Relaxed structures from a DFT study of Nb (Im-3m); in shear on (001) along [100]

They can include metastable forms, forms that only their symmetry keeps from distorting, and reference structures, such as a clean host or a free molecule. Many lattices were held, and may come from another functional.

The crystal (Nb), relaxed in r2SCAN with its shear strain held at 1.4% and its other strains free:
{"group": "Fmmm", "cell": {"a": 3.304, "b": 4.639, "c": 4.704}, "sites": [["Nb", "4a", 0, 0, 0]]}

The crystal (Nb), relaxed in r2SCAN with its shear strain held at 3.5% and its other strains free:
{"group": "Fmmm", "cell": {"a": 3.308, "b": 4.587, "c": 4.751}, "sites": [["Nb", "4a", 0, 0, 0]]}

The crystal (Nb), relaxed in r2SCAN with its shear strain held at 7% and its other strains free:
{"group": "C2/m", "cell": {"a": 4.501, "b": 3.32, "c": 3.299, "beta": 132.97}, "sites": [["Nb", "2a", 0, 0, 0]]}

The crystal (Nb), relaxed in r2SCAN with its shear strain held at 10.5% and its other strains free:
{"group": "C2/m", "cell": {"a": 4.422, "b": 3.325, "c": 3.298, "beta": 131.87}, "sites": [["Nb", "2a", 0, 0, 0]]}

The crystal (Nb), relaxed in r2SCAN with its shear strain held at 5.25% and its other strains free:
{"group": "C2/m", "cell": {"a": 4.543, "b": 3.314, "c": 3.3, "beta": 133.49}, "sites": [["Nb", "2a", 0, 0, 0]]}

The crystal (Nb), relaxed in r2SCAN with its shear strain held at 4.37% and its other strains free:
{"group": "Fmmm", "cell": {"a": 3.311, "b": 4.566, "c": 4.77}, "sites": [["Nb", "4a", 0, 0, 0]]}

The crystal (Nb), relaxed in r2SCAN with its shear strain held at 14% and its other strains free:
{"group": "C2/m", "cell": {"a": 4.347, "b": 3.331, "c": 3.295, "beta": 130.66}, "sites": [["Nb", "2a", 0, 0, 0]]}

The crystal (Nb), relaxed in r2SCAN with its shear strain held at 17.5% and its other strains free:
{"group": "C2/m", "cell": {"a": 4.277, "b": 3.336, "c": 3.291, "beta": 129.37}, "sites": [["Nb", "2a", 0, 0, 0]]}

The crystal (Nb), relaxed in r2SCAN with its shear strain held at 21% and its other strains free:
{"group": "C2/m", "cell": {"a": 4.204, "b": 3.354, "c": 3.273, "beta": 127.84}, "sites": [["Nb", "2a", 0, 0, 0]]}

The crystal (Nb), relaxed in r2SCAN with its shear strain held at 24.5% and its other strains free:
{"group": "C2/m", "cell": {"a": 4.135, "b": 3.379, "c": 3.246, "beta": 126.1}, "sites": [["Nb", "2a", 0, 0, 0]]}

The crystal (Nb), relaxed in r2SCAN with its shear strain held at 28% and its other strains free:
{"group": "C2/m", "cell": {"a": 4.063, "b": 3.42, "c": 3.199, "beta": 124.03}, "sites": [["Nb", "2a", 0, 0, 0]]}

The crystal (Nb), relaxed in r2SCAN with its shear strain held at 29.75% and its other strains free:
{"group": "C2/m", "cell": {"a": 4.016, "b": 3.465, "c": 3.164, "beta": 122.89}, "sites": [["Nb", "2a", 0, 0, 0]]}

The crystal (Nb), relaxed in r2SCAN with its shear strain held at 6.12% and its other strains free:
{"group": "C2/m", "cell": {"a": 4.521, "b": 3.317, "c": 3.299, "beta": 133.23}, "sites": [["Nb", "2a", 0, 0, 0]]}

The crystal (Nb), relaxed in PBEsol with its shear strain held at 1.4% and its other strains free:
{"group": "Fmmm", "cell": {"a": 3.272, "b": 4.595, "c": 4.66}, "sites": [["Nb", "4a", 0, 0, 0]]}

The crystal (Nb), relaxed in PBEsol with its shear strain held at 3.5% and its other strains free:
{"group": "C2/m", "cell": {"a": 4.545, "b": 3.276, "c": 3.271, "beta": 133.99}, "sites": [["Nb", "2a", 0, 0, 0]]}

The crystal (Nb), relaxed in PBEsol with its shear strain held at 7% and its other strains free:
{"group": "C2/m", "cell": {"a": 4.459, "b": 3.287, "c": 3.268, "beta": 132.96}, "sites": [["Nb", "2a", 0, 0, 0]]}

The crystal (Nb), relaxed in PBEsol with its shear strain held at 10.5% and its other strains free:
{"group": "C2/m", "cell": {"a": 4.383, "b": 3.291, "c": 3.267, "beta": 131.85}, "sites": [["Nb", "2a", 0, 0, 0]]}

The crystal (Nb), relaxed in PBEsol with its shear strain held at 14% and its other strains free:
{"group": "C2/m", "cell": {"a": 4.31, "b": 3.294, "c": 3.267, "beta": 130.66}, "sites": [["Nb", "2a", 0, 0, 0]]}

The crystal (Nb), relaxed in PBEsol with its shear strain held at 17.5% and its other strains free:
{"group": "C2/m", "cell": {"a": 4.239, "b": 3.304, "c": 3.258, "beta": 129.31}, "sites": [["Nb", "2a", 0, 0, 0]]}

The crystal (Nb), relaxed in PBEsol with its shear strain held at 21% and its other strains free:
{"group": "C2/m", "cell": {"a": 4.168, "b": 3.32, "c": 3.241, "beta": 127.78}, "sites": [["Nb", "2a", 0, 0, 0]]}

The crystal (Nb), relaxed in PBEsol with its shear strain held at 24.5% and its other strains free:
{"group": "C2/m", "cell": {"a": 4.102, "b": 3.344, "c": 3.211, "beta": 125.97}, "sites": [["Nb", "2a", 0, 0, 0]]}

The crystal (Nb), relaxed in PBEsol with its shear strain held at 28% and its other strains free:
{"group": "C2/m", "cell": {"a": 4.038, "b": 3.38, "c": 3.163, "beta": 123.81}, "sites": [["Nb", "2a", 0, 0, 0]]}

The crystal (Nb), relaxed in PBEsol with its shear strain held at 30.63% and its other strains free:
{"group": "C2/m", "cell": {"a": 3.972, "b": 3.444, "c": 3.104, "beta": 121.95}, "sites": [["Nb", "2a", 0, 0, 0]]}

The crystal (Nb), relaxed in PBEsol with its shear strain held at 29.75% and its other strains free:
{"group": "C2/m", "cell": {"a": 3.996, "b": 3.418, "c": 3.128, "beta": 122.62}, "sites": [["Nb", "2a", 0, 0, 0]]}

The crystal (Nb), relaxed in PBEsol with its shear strain held at 5.25% and its other strains free:
{"group": "C2/m", "cell": {"a": 4.501, "b": 3.282, "c": 3.269, "beta": 133.48}, "sites": [["Nb", "2a", 0, 0, 0]]}

The crystal (Nb), relaxed in PBEsol with its shear strain held at 4.37% and its other strains free:
{"group": "C2/m", "cell": {"a": 4.523, "b": 3.279, "c": 3.27, "beta": 133.74}, "sites": [["Nb", "2a", 0, 0, 0]]}

The crystal (Nb), relaxed in RPBE with its shear strain held at 1.4% and its other strains free:
{"group": "Fmmm", "cell": {"a": 3.329, "b": 4.675, "c": 4.741}, "sites": [["Nb", "4a", 0, 0, 0]]}

The crystal (Nb), relaxed in RPBE with its shear strain held at 3.5% and its other strains free:
{"group": "C2/m", "cell": {"a": 4.624, "b": 3.333, "c": 3.328, "beta": 133.99}, "sites": [["Nb", "2a", 0, 0, 0]]}

The crystal (Nb), relaxed in RPBE with its shear strain held at 7% and its other strains free:
{"group": "C2/m", "cell": {"a": 4.537, "b": 3.345, "c": 3.324, "beta": 132.95}, "sites": [["Nb", "2a", 0, 0, 0]]}

The crystal (Nb), relaxed in RPBE with its shear strain held at 10.5% and its other strains free:
{"group": "C2/m", "cell": {"a": 4.458, "b": 3.35, "c": 3.323, "beta": 131.83}, "sites": [["Nb", "2a", 0, 0, 0]]}

The crystal (Nb), relaxed in RPBE with its shear strain held at 14% and its other strains free:
{"group": "C2/m", "cell": {"a": 4.384, "b": 3.355, "c": 3.32, "beta": 130.62}, "sites": [["Nb", "2a", 0, 0, 0]]}

The crystal (Nb), relaxed in RPBE with its shear strain held at 17.5% and its other strains free:
{"group": "C2/m", "cell": {"a": 4.313, "b": 3.363, "c": 3.313, "beta": 129.27}, "sites": [["Nb", "2a", 0, 0, 0]]}

The crystal (Nb), relaxed in RPBE with its shear strain held at 21% and its other strains free:
{"group": "C2/m", "cell": {"a": 4.242, "b": 3.38, "c": 3.294, "beta": 127.71}, "sites": [["Nb", "2a", 0, 0, 0]]}

The crystal (Nb), relaxed in RPBE with its shear strain held at 24.5% and its other strains free:
{"group": "C2/m", "cell": {"a": 4.172, "b": 3.406, "c": 3.264, "beta": 125.93}, "sites": [["Nb", "2a", 0, 0, 0]]}

The crystal (Nb), relaxed in RPBE with its shear strain held at 28% and its other strains free:
{"group": "C2/m", "cell": {"a": 4.106, "b": 3.445, "c": 3.213, "beta": 123.74}, "sites": [["Nb", "2a", 0, 0, 0]]}

The crystal (Nb), relaxed in RPBE with its shear strain held at 29.75% and its other strains free:
{"group": "C2/m", "cell": {"a": 4.054, "b": 3.497, "c": 3.175, "beta": 122.6}, "sites": [["Nb", "2a", 0, 0, 0]]}
